Relaxed surfaces of BaZnMgP2 (Pnma)

Miller indices refer to the conventional cell with roughly a = 10.0 Å, b = 4.2 Å, c = 11.1 Å. A slab's termination, or an adsorbate's site, needn't be the most stable one. Unless it was free, the lattice is the bulk crystal's, which may come from another functional.

A (001) slab (4 Ba, 4 Mg, 8 P and 4 Zn atoms), relaxed in r2SCAN:
20
Lattice="4.1828 0 0 0 10.0153 0 0 0 25.0096" pbc="T T F"
P 1.046 0.204 7.923
Ba 3.137 2.55 7.976
Mg 3.137 8.904 8.364
Zn 1.046 5.463 8.995
P 3.137 6.468 9.073
P 1.046 3.459 10.232
Mg 1.046 0.818 10.371
Zn 3.137 4.508 11.045
P 3.137 0.16 11.708
Ba 1.046 7.532 11.664
Ba 1.046 2.524 13.346
P 3.137 5.167 13.301
Zn 3.137 9.515 13.964
Mg 1.046 5.826 14.638
P 1.046 8.467 14.777
P 3.137 1.46 15.936
Zn 1.046 0.455 16.015
Mg 3.137 3.896 16.645
Ba 3.137 7.558 17.034
P 1.046 5.211 17.086

A (102) slab (12 Ba, 12 Mg, 24 P and 12 Zn atoms), relaxed in r2SCAN with the first 28 atoms held:
60
Lattice="4.1828 0 0 0 22.761 0 0 0 31.1441" pbc="T T F"
Mg 3.137 13.353 12.252
P 1.046 19.964 12.35
Ba 1.046 5.577 12.656
Ba 3.137 17.151 12.761
Ba 1.046 10.743 13.627
Ba 3.137 22.318 13.731
P 3.137 7.93 14.038
Mg 1.046 14.541 14.136
P 3.137 3.666 14.265
Zn 1.046 2.421 14.49
Zn 1.046 19.357 14.739
P 3.137 13.19 14.836
P 1.046 16.855 15.242
Mg 3.137 5.86 15.593
Mg 1.046 8.087 15.552
P 3.137 19.853 15.902
P 1.046 0.757 16.308
Zn 3.137 17.351 16.405
Zn 3.137 11.526 16.655
P 1.046 10.282 16.879
Mg 3.137 22.167 17.008
P 1.046 6.017 17.106
Ba 1.046 14.39 17.413
Ba 3.137 3.204 17.517
Ba 1.046 19.557 18.383
Ba 3.137 8.371 18.488
P 3.137 16.744 18.794
Mg 1.046 0.594 18.892
Ba 1.046 19.509 8.137
Ba 1.046 1.978 9.076
P 3.137 21.808 9.219
Mg 1.046 5.653 9.389
P 3.137 17.572 9.415
P 3.137 4.211 9.828
Zn 1.046 16.481 10.042
Zn 1.046 10.223 10.339
P 1.046 7.87 10.447
Mg 1.046 21.993 10.783
Mg 3.137 19.789 10.875
P 3.137 10.992 11.148
Zn 3.137 8.426 11.568
P 1.046 14.796 11.668
Zn 3.137 2.753 11.897
P 1.046 1.463 12.092
P 3.137 12.484 19.052
Zn 1.046 11.195 19.247
P 3.137 21.912 19.476
Zn 1.046 5.521 19.576
P 1.046 2.955 19.996
Mg 1.046 16.919 20.269
Mg 3.137 14.716 20.361
P 3.137 6.077 20.697
Zn 3.137 3.724 20.805
Zn 3.137 20.227 21.102
P 1.046 9.736 21.316
P 1.046 19.137 21.729
Mg 3.137 8.295 21.755
P 1.046 14.9 21.925
Ba 3.137 11.969 22.069
Ba 3.137 17.199 23.007

A (101) slab (8 Ba, 8 Mg, 16 P and 8 Zn atoms), relaxed in r2SCAN with the first 18 atoms held:
40
Lattice="4.1828 0 0 0 14.7359 0 0 0 30.8269" pbc="T T F"
Mg 1.046 8.187 12.194
P 1.046 13.896 12.254
P 3.137 6.682 12.42
P 1.046 3.27 13.415
Zn 3.137 4.52 13.604
P 1.046 10.021 13.987
Ba 3.137 0.942 14.321
Zn 1.046 12.551 14.319
Ba 1.046 6.987 15.247
Zn 3.137 10.114 15.248
P 3.137 12.644 15.58
Zn 1.046 3.409 15.963
P 3.137 4.659 16.153
P 1.046 1.247 17.148
P 3.137 8.769 17.314
Mg 3.137 14.478 17.374
Ba 1.046 11.564 17.833
Mg 3.137 6.308 18.117
Ba 1.046 0.235 8.124
P 3.137 12.662 8.701
Zn 1.046 11.52 8.98
P 3.137 1.957 9.923
Mg 3.137 8.01 9.918
P 1.046 9.33 9.888
Ba 1.046 4.746 10.725
Mg 3.137 14.231 10.804
Mg 1.046 1.603 11.466
Ba 3.137 11.172 11.928
Mg 1.046 8.429 18.839
Ba 3.137 3.036 19.08
P 1.046 5.943 19.554
P 3.137 13.279 19.646
Mg 1.046 14.564 20.229
Zn 3.137 11.103 20.636
P 1.046 9.982 20.875
P 1.046 2.024 21.453
Zn 1.046 4.651 21.741
Ba 3.137 7.614 21.689
Zn 3.137 2.64 22.436
P 3.137 4.863 22.989

A (410) slab (20 Ba, 20 Mg, 40 P and 20 Zn atoms), relaxed in r2SCAN:
100
Lattice="10.8094 0 0 0 19.4998 0 0 0 25.6617" pbc="T T F"
Ba 1.933 2.193 8.034
P 7.327 6.921 8.048
Ba 3.472 11.943 8.034
P 8.887 16.671 8.048
P 10.599 4.522 8.19
P 5.615 14.272 8.19
Mg 6.492 9.199 8.32
Mg 9.722 18.949 8.32
Zn 9.56 6.523 8.718
Zn 6.654 16.272 8.718
P 4.903 1.731 8.801
Ba 7.352 3.775 8.783
P 0.502 11.481 8.801
Ba 8.862 13.525 8.783
P 3.771 8.826 8.912
P 1.633 18.576 8.912
Mg 5.101 6.686 8.985
Mg 0.303 16.436 8.985
Zn 1.427 9.359 9.08
Zn 3.978 19.108 9.08
P 8.943 1.047 10.032
P 7.272 10.797 10.032
Ba 1.929 5.864 10.147
Ba 3.476 15.614 10.147
Mg 10.26 3.291 10.331
P 10.522 8.148 10.272
Mg 5.954 13.041 10.331
P 5.692 17.898 10.272
Zn 6.514 0.703 10.414
Zn 9.7 10.453 10.414
Zn 4.168 2.886 10.783
Zn 1.237 12.636 10.783
Mg 0.49 0.355 10.889
Mg 4.915 10.105 10.889
P 4.958 5.2 11.019
P 0.447 14.95 11.019
P 1.763 2.571 11.35
P 3.642 12.321 11.35
Ba 7.362 7.417 11.451
Ba 8.853 17.167 11.451
P 8.995 4.596 12.187
P 7.219 14.346 12.187
Ba 1.988 9.439 12.42
Ba 3.416 19.189 12.42
P 5.788 1.922 12.513
Mg 10.342 6.824 12.526
P 10.426 11.672 12.513
Mg 5.872 16.574 12.526
Zn 6.605 4.202 12.661
Zn 9.609 13.952 12.661
Zn 4.204 6.565 13
Zn 1.201 16.315 13
Mg 0.468 3.943 13.136
P 5.021 8.845 13.148
Mg 4.937 13.693 13.136
P 0.384 18.595 13.148
Ba 8.821 1.327 13.242
Ba 7.393 11.077 13.242
P 1.814 6.17 13.475
P 3.591 15.92 13.475
Ba 3.448 3.35 14.211
Ba 1.957 13.099 14.211
P 9.047 8.196 14.312
P 7.167 17.946 14.312
P 5.852 5.567 14.642
P 10.362 15.317 14.642
Mg 5.895 0.662 14.772
Mg 10.319 10.412 14.772
Zn 6.642 7.881 14.879
Zn 9.572 17.631 14.879
Zn 1.11 0.314 15.247
Zn 4.295 10.064 15.247
Mg 0.55 7.476 15.331
Mg 4.855 17.226 15.331
P 0.288 2.619 15.39
P 5.117 12.369 15.39
Ba 8.881 4.903 15.515
Ba 7.333 14.653 15.515
P 1.867 9.72 15.63
P 3.538 19.47 15.63
Zn 9.383 1.408 16.582
Zn 6.831 11.158 16.582
P 7.038 1.941 16.75
Mg 5.708 4.081 16.677
P 9.176 11.69 16.75
Mg 10.506 13.831 16.677
Zn 1.249 4.244 16.944
Ba 3.457 6.992 16.879
P 5.906 9.036 16.861
Zn 4.155 13.994 16.944
Ba 1.947 16.742 16.879
P 10.308 18.786 16.861
Mg 4.317 1.568 17.342
Mg 1.087 11.318 17.342
P 0.211 6.245 17.472
P 5.194 15.995 17.472
P 3.482 3.846 17.613
Ba 8.876 8.573 17.627
P 1.922 13.596 17.613
Ba 7.338 18.323 17.627
